Relaxed surfaces of SnS4Nb2Tl (P-3m1)

Miller indices refer to the conventional cell with roughly a = 3.4 Å, c = 33.6 Å. A slab's termination, or an adsorbate's site, needn't be the most stable one. Unless it was free, the lattice is the bulk crystal's, which may come from another functional.

A (0001) slab with SnTl beyond the crystal's formula (Nb10S20Sn6Tl6), relaxed in r2SCAN+rVV10:
42
Lattice="3.3652 0 0 -1.6826 2.9144 0 0 0 101.9222" pbc="T T F"
Tl 0 0 7.068
S 1.683 0.971 9.656
Nb 0 0 11.213
S 1.683 0.971 12.751
Sn 1.683 0.971 15.419
Sn 0 1.943 18.584
S 0 1.943 21.249
Nb 0 0 22.785
S 0 1.943 24.345
Tl 0 0 26.955
S 0 1.943 29.446
Nb 0 0 31.014
S 0 1.943 32.538
S 1.683 0.971 35.431
Nb 0 0 36.954
S 1.683 0.971 38.523
Tl 0 0 41.01
S 1.683 0.971 43.625
Nb 0 0 45.185
S 1.683 0.971 46.72
Sn 1.683 0.971 49.381
Sn 0 1.943 52.541
S 0 1.943 55.202
Nb 0 0 56.738
S 0 1.943 58.297
Tl 0 0 60.912
S 0 1.943 63.4
Nb 0 0 64.968
S 0 1.943 66.491
S 1.683 0.971 69.384
Nb 0 0 70.908
S 1.683 0.971 72.476
Tl 0 0 74.967
S 1.683 0.971 77.577
Nb 0 0 79.137
S 1.683 0.971 80.673
Sn 1.683 0.971 83.338
Sn 0 1.943 86.503
S 0 1.943 89.171
Nb 0 0 90.709
S 0 1.943 92.266
Tl 0 0 94.854
